Relaxed surfaces of Ag2CdSnS4 (Pm)

Miller indices refer to the conventional cell with roughly a = 6.8 Å, b = 4.1 Å, c = 7.2 Å, beta = 90.1°. A slab's termination, or an adsorbate's site, needn't be the most stable one. Unless it was free, the lattice is the bulk crystal's, which may come from another functional.

A (10-1) slab (12 Ag, 6 Cd, 24 S and 6 Sn atoms), relaxed in r2SCAN+rVV10 with the first 20 atoms held:
48
Lattice="7.9899 0 0 0 9.8264 0 0 0 29.288" pbc="T T F"
S 1.997 6.816 11.504
S 5.992 6.816 11.504
Ag 0 1.024 12.163
Ag 3.995 1.024 12.163
S 0 3.499 13.249
S 3.995 3.499 13.249
Cd 1.997 8.014 13.757
Cd 5.992 8.014 13.757
S 0 9.386 14.148
S 3.995 9.386 14.148
Sn 1.997 3.87 14.742
Sn 5.992 3.87 14.742
S 1.997 6.116 15.531
S 5.992 6.116 15.531
Ag 0 0.647 16.373
Ag 3.995 0.647 16.373
S 1.997 2.232 16.467
S 5.992 2.232 16.467
Ag 0 6.266 17.125
Ag 3.995 6.266 17.125
S 3.995 8.298 8.288
S 0 8.44 8.312
Ag 0 6.085 8.406
S 3.995 4.438 8.753
S 0 3.808 8.884
Cd 2.241 2.902 9.296
Cd 5.749 2.902 9.296
Sn 2.068 8.479 9.779
Sn 5.922 8.479 9.779
S 1.995 0.88 10.688
S 5.995 0.88 10.688
Ag 0 5.124 11.191
Ag 3.995 5.133 11.207
S 0 8.723 18.185
S 3.995 8.767 18.214
Cd 1.915 3.361 18.764
Cd 6.075 3.361 18.764
S 3.995 4.672 19.046
S 0 4.848 19.134
Sn 1.975 9.106 19.741
Sn 6.015 9.106 19.741
S 1.664 1.511 20.541
S 6.325 1.511 20.541
Ag 3.995 1.718 20.741
Ag 3.995 6.355 20.747
Ag 0 6.487 20.921
S 2.063 7.671 21.605
S 5.927 7.671 21.605

A (001) slab (4 Ag, 2 Cd, 8 S and 2 Sn atoms), relaxed in r2SCAN+rVV10 with the first 8 atoms held:
16
Lattice="3.9949 0 0 0 6.7558 0 0 0 26.5527" pbc="T T F"
Sn 1.997 3.476 10.849
S 1.997 5.855 10.882
Ag 0 0.105 12.109
S 0 2.631 12.134
S 0 5.964 14.418
Ag 0 3.512 14.69
Cd 1.997 6.608 15.691
S 1.997 2.443 15.882
S 0 6.036 7.008
Ag 0 3.831 7.942
Cd 1.997 6.556 8.341
S 1.997 2.459 8.707
Sn 1.997 3.327 18.083
S 1.997 5.734 18.149
Ag 0 0.284 18.728
S 0 2.619 19.404

A (101) slab (6 Ag, 3 Cd, 12 S and 3 Sn atoms), relaxed in r2SCAN+rVV10 with the first 8 atoms held:
24
Lattice="3.9949 0 0 0 9.9472 0 0 0 28.1872" pbc="T T F"
S 1.997 4.301 12.147
Ag 0 5.902 12.102
Ag 0 0.132 12.757
S 0 7.786 13.695
Sn 1.997 3.366 14.336
S 0 1.852 14.607
Cd 1.997 7.305 15.038
S 1.997 4.978 16.085
S 1.997 9.389 7.066
Ag 0 0.894 7.421
S 0 3.053 8.584
Ag 0 5.347 8.975
Sn 1.997 8.868 9.351
S 0 7.469 9.945
Cd 1.997 2.739 10.088
S 1.997 0.459 11.168
S 1.997 8.969 17.029
Ag 0 0.633 17.109
Ag 0 4.822 17.639
S 0 2.561 18.687
Sn 1.997 7.99 19.242
S 0 6.502 19.453
Cd 1.997 1.527 19.649
S 1.997 9.47 21.043
